Relaxed structures: I4/mmm NbGa3(001) on P21/c Ca3WO6(010)

6 cells of NbGa3(001) on 2 of Ca3WO6(010), with [110] along [100]; the film is strained by +3.3% and −0.6% in the plane and −0.5% along its normal. The learned potential PET-MAD placed the film on the substrate, for up to three pairs of terminations. DFT then relaxed up to 6 Å on each side of the interface, with the rest of the substrate held and the rest of the film rigid, and the same atoms of each slab alone.

The interface (42 Ca, 54 Ga, 18 Nb, 84 O and 14 W atoms), relaxed in r2SCAN+rVV10:
212
Lattice="5.5181 0 0 -0.098 15.9341 0 0 0 46.08" pbc="T T F"
O 0.606 3.938 6.921
O 0.557 11.905 6.921
O 1.23 0.203 7.008
O 1.181 8.17 7.008
O 3.312 1.771 7.457
O 3.263 9.738 7.457
Ca 2.671 3.963 7.598
Ca 0.148 5.954 7.644
Ca 2.622 11.93 7.598
Ca 0.099 13.921 7.644
Ca -0.004 2.08 7.909
Ca -0.053 10.047 7.909
W 2.682 0.155 8.107
O 2.415 6.21 8.086
W 2.633 8.122 8.107
O 2.366 14.177 8.086
O 4.418 7.691 8.633
O 4.369 15.658 8.633
O 4.513 4.571 9.197
O 4.464 12.538 9.197
O 1.937 0.573 9.688
O 1.608 3.686 9.714
O 1.888 8.54 9.688
O 1.559 11.653 9.714
O 4.903 2.21 10.338
O 4.854 10.177 10.338
Ca 2.814 5.79 10.433
Ca 2.765 13.758 10.433
Ca 5.451 0.039 10.728
W -0.005 3.988 10.685
Ca 5.402 8.006 10.728
W -0.054 11.956 10.685
O 0.58 5.817 11.003
O 0.531 13.784 11.003
Ca 2.705 2.197 11.154
Ca 2.656 10.164 11.154
O 3.951 4.345 11.793
O 3.902 12.312 11.793
O 3.631 7.401 12.032
O 3.582 15.368 12.032
O 0.896 3.417 12.334
O 0.847 11.384 12.334
O 1.186 0.404 12.62
O 1.137 8.371 12.62
O 3.387 1.795 13.325
Ca 5.389 6.024 13.288
O 3.338 9.762 13.325
Ca 5.34 13.991 13.288
W 2.759 0 13.636
Ca 2.735 3.984 13.636
W 2.71 7.967 13.636
Ca 2.686 11.95 13.636
O 2.082 6.172 13.947
O 2.033 14.139 13.947
Ca 0.08 1.944 13.984
Ca 0.031 9.911 13.984
O 4.283 7.563 14.652
O 4.234 15.53 14.652
O 4.573 4.55 14.938
O 4.524 12.517 14.938
O 1.838 0.566 15.24
O 1.789 8.534 15.24
O 1.548 3.579 15.526
O 1.499 11.546 15.526
O 4.866 2.189 16.23
Ca 2.815 5.927 16.194
O 4.817 10.156 16.23
Ca 2.766 13.894 16.194
Ca 0 0 16.542
W -0.025 3.984 16.542
Ca -0.049 7.967 16.542
W -0.074 11.95 16.542
Ca 2.654 2.04 16.889
O 0.604 5.778 16.853
Ca 2.605 10.007 16.889
O 0.555 13.745 16.853
O 3.921 4.388 17.557
O 3.872 12.355 17.557
O 3.631 7.401 17.843
O 3.582 15.368 17.843
O 0.896 3.417 18.145
O 0.847 11.384 18.145
O 1.186 0.404 18.432
O 1.137 8.371 18.432
O 3.387 1.795 19.136
Ca 5.389 6.024 19.1
O 3.338 9.762 19.136
Ca 5.34 13.991 19.1
W 2.759 0 19.447
Ca 2.735 3.984 19.447
W 2.71 7.967 19.447
Ca 2.686 11.95 19.447
Ca 0.08 1.944 19.795
O 2.082 6.172 19.758
Ca 0.031 9.911 19.795
O 2.033 14.139 19.758
O 4.283 7.563 20.463
O 4.234 15.53 20.463
O 4.573 4.55 20.749
O 4.524 12.517 20.749
O 1.823 0.611 21.024
O 1.78 8.506 21.072
O 1.478 11.592 21.231
O 1.548 3.677 21.34
Ca 2.76 5.782 21.948
O 4.935 2.171 22.044
O 4.831 10.111 21.997
Ca 2.755 13.816 22.014
W -0.061 11.944 22.341
W 5.479 3.984 22.411
Ca -0.026 7.921 22.384
Ca -0.028 15.917 22.356
Ca 2.635 10.131 22.51
Ca 2.722 2.121 22.629
O 0.514 13.722 22.686
O 0.59 5.755 22.835
O 3.841 4.265 23.34
O 3.432 15.638 23.308
O 3.911 12.261 23.411
O 3.617 7.143 23.708
O 0.959 11.243 23.75
O 0.912 3.353 23.937
O 0.966 0.223 24.507
O 0.996 8.213 24.464
O 3.155 9.72 24.715
O 3.178 1.737 24.928
O 2.202 13.996 24.986
W 2.682 15.786 24.983
W 2.763 7.901 25.116
Ca -0.017 13.85 25.14
Ca 5.436 6.073 25.289
Ca 2.611 11.85 25.275
Ca 2.651 3.989 25.356
Ca 5.4 9.976 25.432
Ca 5.379 1.97 25.512
O 2.095 6.372 26.034
O 4.657 4.095 26.22
O 4.035 15.356 26.168
O 4.168 8.08 26.316
O 0.658 11.924 26.272
Ga 1.323 14.624 28.015
Ga 1.407 9.165 28.083
Ga 3.899 11.865 28.078
Ga 1.692 3.848 28.188
Nb 4.474 3.907 28.21
Nb 1.115 11.898 28.196
Ga 4.279 1.277 28.3
Ga 4.403 6.518 28.336
Nb 4.077 14.58 28.335
Nb 1.626 6.497 28.381
Nb 4.161 9.136 28.366
Nb 1.526 1.268 28.493
Ga 2.775 10.527 30.442
Ga -0.025 13.181 30.448
Ga 2.75 13.179 30.444
Ga 0.152 2.561 30.529
Ga 2.886 2.561 30.524
Ga 0.165 5.2 30.502
Ga 2.904 5.216 30.501
Ga 0.12 7.889 30.47
Ga 2.846 7.877 30.475
Ga 0.019 10.534 30.454
Ga 0.031 15.813 30.483
Ga 2.774 15.809 30.488
Ga 4.256 3.892 32.644
Ga 4.203 9.203 32.631
Ga 1.414 11.854 32.611
Ga 4.162 14.506 32.62
Ga 1.497 1.223 32.658
Nb 4.254 1.235 32.696
Nb 1.498 3.891 32.688
Ga 1.476 6.55 32.653
Nb 4.236 6.548 32.694
Nb 1.444 9.206 32.677
Nb 4.172 11.853 32.666
Nb 1.403 14.499 32.683
Ga 0.112 2.56 34.855
Ga 2.868 2.56 34.856
Ga 0.093 5.216 34.856
Ga 2.855 5.215 34.855
Ga 0.079 7.871 34.855
Ga 2.836 7.872 34.856
Ga 0.06 10.527 34.856
Ga 2.822 10.527 34.855
Ga 0.047 13.182 34.855
Ga 2.803 13.183 34.856
Ga 0.027 15.839 34.856
Ga 2.789 15.838 34.855
Nb 1.497 1.229 36.953
Nb 4.24 3.885 36.953
Nb 1.464 6.54 36.953
Nb 4.207 9.196 36.953
Nb 1.431 11.852 36.953
Nb 4.174 14.507 36.953
Ga 4.258 1.23 37.067
Ga 1.482 3.886 37.067
Ga 4.225 6.541 37.067
Ga 1.449 9.197 37.067
Ga 4.192 11.853 37.067
Ga 1.417 14.508 37.067
Ga 0.109 2.562 39.234
Ga 2.871 2.558 39.209
Ga 0.095 5.213 39.209
Ga 2.851 5.218 39.234
Ga 0.076 7.873 39.234
Ga 2.838 7.869 39.209
Ga 0.063 10.525 39.209
Ga 2.819 10.529 39.234
Ga 0.043 13.185 39.234
Ga 2.805 13.18 39.209
Ga 0.03 15.836 39.209
Ga 2.786 15.84 39.234

The strained slab of I4/mmm NbGa3(001) alone (54 Ga and 18 Nb atoms), relaxed in r2SCAN+rVV10:
72
Lattice="5.5181 0 0 -0.098 15.9341 0 0 0 25.6" pbc="T T F"
Ga 4.305 1.2 7.268
Ga 1.529 3.852 7.257
Ga 4.272 6.511 7.261
Ga 1.497 9.168 7.259
Ga 4.24 11.824 7.261
Ga 1.464 14.482 7.257
Nb 1.546 1.2 7.711
Nb 4.289 3.855 7.71
Nb 1.513 6.512 7.708
Nb 4.256 9.168 7.709
Nb 1.481 11.823 7.709
Nb 4.223 14.48 7.711
Ga 0.161 2.53 9.741
Ga 2.917 2.53 9.744
Ga 0.141 5.186 9.743
Ga 2.903 5.186 9.74
Ga 0.127 7.84 9.737
Ga 2.884 7.84 9.74
Ga 0.11 10.496 9.74
Ga 2.868 10.495 9.738
Ga 2.855 13.149 9.743
Ga 0.093 13.15 9.74
Ga 0.079 15.806 9.744
Ga 2.835 15.806 9.741
Ga 1.545 1.2 11.871
Ga 4.288 3.856 11.871
Ga 1.513 6.512 11.869
Ga 4.256 9.168 11.865
Ga 1.48 11.823 11.869
Ga 4.223 14.479 11.871
Nb 4.304 1.201 11.999
Nb 1.529 3.856 11.999
Nb 4.272 6.512 11.998
Nb 1.496 9.168 11.998
Nb 4.239 11.824 11.998
Nb 1.464 14.479 11.999
Ga 0.159 2.529 14.147
Ga 2.916 2.53 14.148
Ga 0.14 5.186 14.148
Ga 2.902 5.185 14.147
Ga 0.127 7.841 14.147
Ga 2.883 7.841 14.148
Ga 0.108 10.497 14.148
Ga 2.869 10.496 14.147
Ga 0.094 13.152 14.147
Ga 2.85 13.153 14.148
Ga 0.075 15.808 14.148
Ga 2.837 15.808 14.147
Nb 1.544 1.199 16.245
Nb 4.287 3.854 16.245
Nb 1.512 6.51 16.245
Nb 4.254 9.166 16.245
Nb 1.479 11.821 16.245
Nb 4.222 14.477 16.245
Ga 4.305 1.2 16.358
Ga 1.53 3.855 16.358
Ga 4.272 6.511 16.358
Ga 1.497 9.166 16.358
Ga 4.24 11.822 16.358
Ga 1.464 14.478 16.358
Ga 0.156 2.531 18.525
Ga 2.918 2.527 18.501
Ga 0.143 5.183 18.501
Ga 2.899 5.187 18.525
Ga 0.124 7.843 18.525
Ga 2.886 7.839 18.501
Ga 0.11 10.494 18.501
Ga 2.866 10.498 18.525
Ga 0.091 13.154 18.525
Ga 2.853 13.15 18.501
Ga 0.077 15.806 18.501
Ga 2.834 15.81 18.525

The interface (42 Ca, 54 Ga, 18 Nb, 84 O and 14 W atoms), relaxed in r2SCAN+rVV10:
212
Lattice="5.5181 0 0 -0.098 15.9341 0 0 0 46.08" pbc="T T F"
O 3.749 7.2 6.613
O 3.7 15.167 6.613
O 1.146 0.306 7.133
O 1.097 8.273 7.133
O 3.401 1.782 7.756
O 3.352 9.749 7.756
Ca -0.034 6.349 7.895
W 2.743 7.961 7.871
Ca -0.083 14.316 7.895
W 2.694 15.928 7.871
Ca 2.848 3.916 8.202
Ca 2.799 11.883 8.202
O 2.144 6.034 8.306
O 2.095 14.001 8.306
Ca 0.05 1.694 8.592
Ca 0.001 9.661 8.592
O 4.71 4.478 9.218
O 4.231 7.63 9.189
O 4.661 12.444 9.218
O 4.182 15.597 9.189
O 1.778 0.382 9.703
O 1.729 8.348 9.703
O 1.512 3.42 9.883
O 1.463 11.386 9.883
Ca 2.775 6.134 10.526
Ca 2.726 14.101 10.526
O 4.821 2.172 10.722
O 4.772 10.14 10.722
W 5.488 3.963 10.956
Ca 5.458 7.935 11.023
W 5.439 11.93 10.956
Ca 5.409 15.902 11.023
O 0.619 5.74 11.239
O 0.57 13.707 11.239
Ca 2.615 1.905 11.26
Ca 2.566 9.872 11.26
O 3.917 4.434 11.891
O 3.868 12.401 11.891
O 3.631 7.401 12.256
O 3.582 15.368 12.256
O 0.896 3.417 12.558
O 0.847 11.384 12.558
O 1.186 0.404 12.844
O 1.137 8.371 12.844
O 3.387 1.795 13.548
Ca 5.389 6.024 13.512
O 3.338 9.762 13.548
Ca 5.34 13.991 13.512
W 2.759 0 13.86
Ca 2.735 3.984 13.86
W 2.71 7.967 13.86
Ca 2.686 11.95 13.86
Ca 0.08 1.944 14.207
O 2.082 6.172 14.171
Ca 0.031 9.911 14.207
O 2.033 14.139 14.171
O 4.283 7.563 14.875
O 4.234 15.53 14.875
O 4.573 4.55 15.161
O 4.524 12.517 15.161
O 1.838 0.566 15.463
O 1.789 8.534 15.463
O 1.548 3.579 15.749
O 1.499 11.546 15.749
Ca 2.815 5.927 16.418
Ca 2.766 13.894 16.418
O 4.866 2.189 16.454
O 4.817 10.156 16.454
Ca 0 0 16.765
W -0.025 3.984 16.765
Ca -0.049 7.967 16.765
W -0.074 11.95 16.765
Ca 2.654 2.04 17.113
O 0.604 5.778 17.076
Ca 2.605 10.007 17.113
O 0.555 13.745 17.076
O 3.921 4.388 17.781
O 3.872 12.355 17.781
O 3.631 7.401 18.067
O 3.582 15.368 18.067
O 0.896 3.417 18.369
O 0.847 11.384 18.369
O 1.186 0.404 18.655
O 1.137 8.371 18.655
Ca 5.389 6.024 19.323
Ca 5.34 13.991 19.323
O 3.387 1.795 19.36
O 3.338 9.762 19.36
W 2.759 0 19.671
Ca 2.735 3.984 19.671
W 2.71 7.967 19.671
Ca 2.686 11.95 19.671
Ca 0.08 1.944 20.019
O 2.082 6.172 19.982
Ca 0.031 9.911 20.019
O 2.033 14.139 19.982
O 4.283 7.563 20.687
O 4.234 15.53 20.687
O 4.573 4.55 20.973
O 4.524 12.517 20.973
O 1.861 0.65 21.226
O 1.775 8.517 21.274
O 1.52 11.56 21.538
O 1.569 3.685 21.633
Ca 2.78 5.891 22.245
O 4.85 10.168 22.219
O 4.92 2.222 22.285
Ca 2.813 13.873 22.256
Ca 0.067 0.007 22.437
W 5.482 4.014 22.637
Ca 5.444 7.967 22.574
W -0.051 11.959 22.565
Ca 2.628 10.043 22.792
O 0.587 13.745 22.796
Ca 2.685 2.091 22.924
O 0.578 5.812 22.972
O 3.883 4.381 23.643
O 3.967 12.373 23.672
O 3.729 15.415 23.679
O 3.659 7.325 23.987
O 1.277 0.428 24.218
O 0.896 11.374 24.166
O 0.866 3.466 24.273
O 1.08 8.249 24.495
O 3.439 9.787 24.835
Ca -0.078 14.072 24.982
O 3.345 1.835 25.136
Ca -0.028 6.28 25.252
W 2.701 15.849 25.261
O 2.169 14.036 25.354
W 2.739 8.08 25.486
Ca 2.648 11.847 25.534
Ca 2.689 4.016 25.567
Ca 0.058 1.659 25.692
Ca -0.031 9.8 25.705
O 2.119 6.311 26.106
O 4.337 15.606 26.241
O 4.267 7.947 26.613
O 1.815 0.276 26.792
O 1.911 9.285 26.788
Ga 4.459 0.127 28.279
Ga 1.645 13.401 28.319
Ga 4.517 5.405 28.384
Ga 1.732 2.82 28.456
Ga 4.45 10.774 28.459
Ga 1.686 8.09 28.595
Nb 1.756 5.478 28.663
Nb 1.69 10.702 28.676
Nb 1.697 0.155 28.794
Nb 4.484 2.805 28.827
Nb 4.482 8.048 28.78
Nb 4.405 13.414 28.808
Ga 0.336 4.121 30.824
Ga 3.084 4.125 30.826
Ga 0.345 6.762 30.845
Ga 3.111 6.768 30.838
Ga 0.318 9.441 30.838
Ga 3.093 9.426 30.828
Ga 0.268 12.097 30.814
Ga 3.028 12.091 30.812
Ga 3.016 14.746 30.845
Ga 0.32 1.47 30.865
Ga 3.112 1.465 30.858
Ga 0.239 14.742 30.854
Ga 1.734 0.141 32.961
Ga 4.481 2.8 32.995
Ga 1.708 5.456 32.977
Ga 4.458 8.111 33.009
Ga 1.671 10.759 32.972
Ga 4.411 13.421 32.985
Nb 4.492 0.142 33.078
Nb 1.723 2.805 33.075
Nb 4.466 5.456 33.058
Nb 1.701 8.107 33.059
Nb 4.427 10.765 33.062
Nb 1.654 13.408 33.068
Ga 0.352 1.47 35.229
Ga 3.108 1.47 35.23
Ga 0.333 4.126 35.23
Ga 3.095 4.126 35.229
Ga 0.319 6.781 35.229
Ga 3.075 6.782 35.23
Ga 0.3 9.438 35.23
Ga 3.062 9.437 35.229
Ga 0.286 12.093 35.229
Ga 3.043 12.093 35.23
Ga 0.268 14.749 35.23
Ga 3.029 14.748 35.229
Nb 1.737 0.139 37.327
Nb 4.479 2.795 37.327
Nb 1.704 5.45 37.327
Nb 4.447 8.106 37.327
Nb 1.671 10.762 37.327
Nb 4.414 13.418 37.327
Ga 4.497 0.14 37.44
Ga 1.722 2.796 37.44
Ga 4.465 5.451 37.44
Ga 1.689 8.107 37.44
Ga 4.432 10.763 37.44
Ga 1.657 13.419 37.44
Ga 0.349 1.472 39.607
Ga 3.111 1.468 39.583
Ga 0.335 4.123 39.583
Ga 3.091 4.128 39.607
Ga 0.316 6.783 39.607
Ga 3.078 6.779 39.583
Ga 0.303 9.435 39.583
Ga 3.059 9.439 39.607
Ga 0.283 12.095 39.607
Ga 3.045 12.091 39.583
Ga 0.27 14.746 39.583
Ga 3.026 14.75 39.607

The interface (42 Ca, 54 Ga, 18 Nb, 84 O and 14 W atoms), relaxed in r2SCAN+rVV10:
212
Lattice="5.5181 0 0 -0.098 15.9341 0 0 0 46.08" pbc="T T F"
O 3.749 7.2 6.546
O 3.7 15.167 6.546
O 1.146 0.306 7.065
O 1.097 8.273 7.065
O 3.401 1.782 7.688
O 3.352 9.749 7.688
Ca -0.034 6.349 7.828
W 2.743 7.961 7.804
Ca -0.083 14.316 7.828
W 2.694 15.928 7.804
Ca 2.848 3.916 8.134
Ca 2.799 11.883 8.134
O 2.144 6.034 8.239
O 2.095 14.001 8.239
Ca 0.05 1.694 8.525
Ca 0.001 9.661 8.525
O 4.231 7.63 9.122
O 4.182 15.597 9.122
O 4.71 4.478 9.151
O 4.661 12.444 9.151
O 1.778 0.382 9.635
O 1.729 8.348 9.635
O 1.512 3.42 9.815
O 1.463 11.386 9.815
Ca 2.775 6.134 10.459
Ca 2.726 14.101 10.459
O 4.821 2.172 10.655
O 4.772 10.14 10.655
W 5.488 3.963 10.889
W 5.439 11.93 10.889
Ca 5.458 7.935 10.955
Ca 5.409 15.902 10.955
Ca 2.615 1.905 11.192
O 0.619 5.74 11.172
Ca 2.566 9.872 11.192
O 0.57 13.707 11.172
O 3.917 4.434 11.823
O 3.868 12.401 11.823
O 3.631 7.401 12.188
O 3.582 15.368 12.188
O 0.896 3.417 12.49
O 0.847 11.384 12.49
O 1.186 0.404 12.776
O 1.137 8.371 12.776
Ca 5.389 6.024 13.444
Ca 5.34 13.991 13.444
O 3.387 1.795 13.481
O 3.338 9.762 13.481
W 2.759 0 13.792
Ca 2.735 3.984 13.792
W 2.71 7.967 13.792
Ca 2.686 11.95 13.792
Ca 0.08 1.944 14.14
O 2.082 6.172 14.103
Ca 0.031 9.911 14.14
O 2.033 14.139 14.103
O 4.283 7.563 14.808
O 4.234 15.53 14.808
O 4.573 4.55 15.094
O 4.524 12.517 15.094
O 1.838 0.566 15.396
O 1.789 8.534 15.396
O 1.548 3.579 15.682
O 1.499 11.546 15.682
O 4.866 2.189 16.387
Ca 2.815 5.927 16.35
O 4.817 10.156 16.387
Ca 2.766 13.894 16.35
Ca 0 0 16.698
W -0.025 3.984 16.698
Ca -0.049 7.967 16.698
W -0.074 11.95 16.698
Ca 2.654 2.04 17.046
O 0.604 5.778 17.009
Ca 2.605 10.007 17.046
O 0.555 13.745 17.009
O 3.921 4.388 17.714
O 3.872 12.355 17.714
O 3.631 7.401 18
O 3.582 15.368 18
O 0.896 3.417 18.302
O 0.847 11.384 18.302
O 1.186 0.404 18.588
O 1.137 8.371 18.588
O 3.387 1.795 19.292
Ca 5.389 6.024 19.256
O 3.338 9.762 19.292
Ca 5.34 13.991 19.256
W 2.759 0 19.604
Ca 2.735 3.984 19.604
W 2.71 7.967 19.604
Ca 2.686 11.95 19.604
O 2.082 6.172 19.915
O 2.033 14.139 19.915
Ca 0.08 1.944 19.951
Ca 0.031 9.911 19.951
O 4.283 7.563 20.619
O 4.234 15.53 20.619
O 4.573 4.55 20.905
O 4.524 12.517 20.905
O 1.854 0.614 21.18
O 1.813 8.591 21.175
O 1.579 3.626 21.535
O 1.527 11.598 21.534
O 4.902 2.2 22.192
Ca 2.828 5.88 22.215
O 4.857 10.167 22.202
Ca 2.776 13.839 22.197
Ca 0.008 7.951 22.379
Ca -0.054 15.918 22.401
W -0.018 3.988 22.534
W -0.069 11.959 22.54
Ca 2.676 2.084 22.828
O 0.597 5.784 22.797
Ca 2.628 10.062 22.839
O 0.551 13.753 22.817
O 3.959 4.378 23.611
O 3.898 12.336 23.605
O 3.834 7.407 23.747
O 3.742 15.354 23.736
O 1.247 8.407 24.136
O 1.26 0.418 24.195
O 0.889 3.444 24.176
O 0.844 11.416 24.174
O 3.372 1.793 24.988
Ca 5.433 6.071 25.017
O 3.297 9.764 25.035
Ca 5.407 14.061 25.052
W 2.714 7.892 25.218
W 2.674 15.876 25.234
O 2.183 6.098 25.294
O 2.161 14.08 25.408
Ca 0.028 1.729 25.639
Ca 2.7 3.921 25.562
Ca -0.023 9.663 25.58
Ca 2.648 11.893 25.557
O 4.254 7.697 26.406
O 4.242 15.707 26.396
O 1.686 0.404 26.717
O 1.569 8.274 26.676
Ga 4.21 5.172 28.32
Ga 4.309 13.094 28.288
Ga 4.258 15.787 28.347
Ga 4.151 2.637 28.387
Ga 1.566 2.746 28.386
Ga 1.629 5.265 28.437
Ga 4.253 7.877 28.358
Ga 4.34 10.588 28.414
Ga 1.399 10.713 28.378
Ga 1.338 13.209 28.418
Ga 1.522 7.913 28.5
Ga 1.415 15.821 28.497
Nb 0.152 1.285 30.387
Ga 0.141 3.946 30.437
Nb 0.112 6.604 30.391
Nb 2.869 9.253 30.41
Ga 2.844 11.91 30.442
Nb 2.861 14.56 30.383
Ga 2.911 1.302 30.543
Nb 2.919 3.943 30.616
Ga 2.892 6.577 30.648
Ga 0.111 9.283 30.594
Nb 0.07 11.915 30.617
Ga 0.078 14.539 30.676
Ga 1.525 2.619 32.714
Ga 4.296 2.623 32.72
Ga 1.5 5.261 32.727
Ga 4.28 5.267 32.73
Ga 1.496 7.934 32.716
Ga 4.26 7.934 32.718
Ga 1.481 10.591 32.719
Ga 4.223 10.593 32.724
Ga 1.477 13.227 32.726
Ga 4.21 13.232 32.729
Ga 1.453 15.904 32.713
Ga 4.194 15.902 32.711
Nb 2.914 1.291 34.825
Nb 0.139 3.947 34.825
Nb 2.882 6.603 34.825
Nb 0.106 9.258 34.825
Nb 2.849 11.914 34.825
Nb 0.074 14.57 34.825
Ga 0.157 1.292 34.964
Ga 2.899 3.947 34.964
Ga 0.124 6.603 34.964
Ga 2.867 9.259 34.964
Ga 0.091 11.914 34.964
Ga 2.834 14.57 34.964
Ga 1.531 2.62 37.072
Ga 4.292 2.622 37.073
Ga 1.517 5.277 37.073
Ga 4.274 5.276 37.072
Ga 1.498 7.931 37.072
Ga 4.26 7.933 37.073
Ga 1.484 10.589 37.073
Ga 4.241 10.587 37.072
Ga 1.466 13.243 37.072
Ga 4.227 13.244 37.073
Ga 1.452 15.9 37.073
Ga 4.209 15.898 37.072
Nb 0.16 1.292 39.087
Nb 2.903 3.947 39.087
Nb 0.127 6.603 39.087
Nb 2.87 9.259 39.087
Nb 0.095 11.914 39.087
Nb 2.837 14.57 39.087
Ga 2.922 1.288 39.606
Ga 0.147 3.943 39.606
Ga 2.889 6.599 39.606
Ga 0.114 9.255 39.606
Ga 2.857 11.91 39.606
Ga 0.081 14.566 39.606

The strained slab of I4/mmm NbGa3(001) alone (54 Ga and 18 Nb atoms), relaxed in r2SCAN+rVV10:
72
Lattice="5.5181 0 0 -0.098 15.9341 0 0 0 25.6" pbc="T T F"
Ga 1.502 2.639 7.244
Ga 4.266 2.641 7.25
Ga 1.487 5.292 7.245
Ga 4.247 5.294 7.248
Ga 1.472 7.945 7.244
Ga 4.229 7.947 7.249
Ga 1.454 10.602 7.239
Ga 4.214 10.603 7.237
Ga 1.439 13.258 7.237
Ga 4.198 13.26 7.245
Ga 1.422 15.917 7.238
Ga 4.181 15.918 7.234
Nb 0.132 1.312 9.442
Ga 2.89 1.307 9.388
Ga 0.118 3.967 9.4
Nb 2.877 3.963 9.444
Nb 0.099 6.622 9.444
Ga 2.858 6.619 9.399
Ga 0.085 9.278 9.389
Nb 2.844 9.274 9.443
Nb 0.066 11.933 9.441
Ga 2.824 11.929 9.389
Ga 0.053 14.59 9.386
Nb 2.812 14.586 9.441
Ga 1.505 2.636 11.623
Ga 4.263 2.636 11.623
Ga 1.488 5.292 11.626
Ga 4.248 5.293 11.625
Ga 1.471 7.949 11.623
Ga 4.231 7.949 11.623
Ga 1.455 10.604 11.623
Ga 4.215 10.605 11.622
Ga 1.439 13.26 11.621
Ga 4.198 13.26 11.62
Ga 1.423 15.915 11.623
Ga 4.183 15.915 11.621
Nb 2.891 1.309 13.752
Nb 0.116 3.965 13.752
Nb 2.859 6.62 13.752
Nb 0.083 9.276 13.752
Nb 2.826 11.932 13.752
Nb 0.051 14.587 13.752
Ga 0.134 1.309 13.891
Ga 2.876 3.965 13.891
Ga 0.101 6.621 13.891
Ga 2.844 9.276 13.891
Ga 0.068 11.932 13.891
Ga 2.811 14.588 13.891
Ga 1.508 2.638 15.999
Ga 4.269 2.639 15.999
Ga 1.494 5.295 15.999
Ga 4.251 5.293 15.999
Ga 1.476 7.949 15.999
Ga 4.237 7.951 15.999
Ga 1.461 10.606 15.999
Ga 4.218 10.605 15.999
Ga 1.443 13.261 15.999
Ga 4.204 13.262 15.999
Ga 1.429 15.918 15.999
Ga 4.186 15.916 15.999
Nb 0.137 1.309 18.014
Nb 2.88 3.965 18.014
Nb 0.104 6.621 18.014
Nb 2.847 9.276 18.014
Nb 0.072 11.932 18.014
Nb 2.814 14.588 18.014
Ga 2.899 1.305 18.533
Ga 0.123 3.961 18.533
Ga 2.866 6.617 18.533
Ga 0.091 9.272 18.533
Ga 2.834 11.928 18.533
Ga 0.058 14.584 18.533
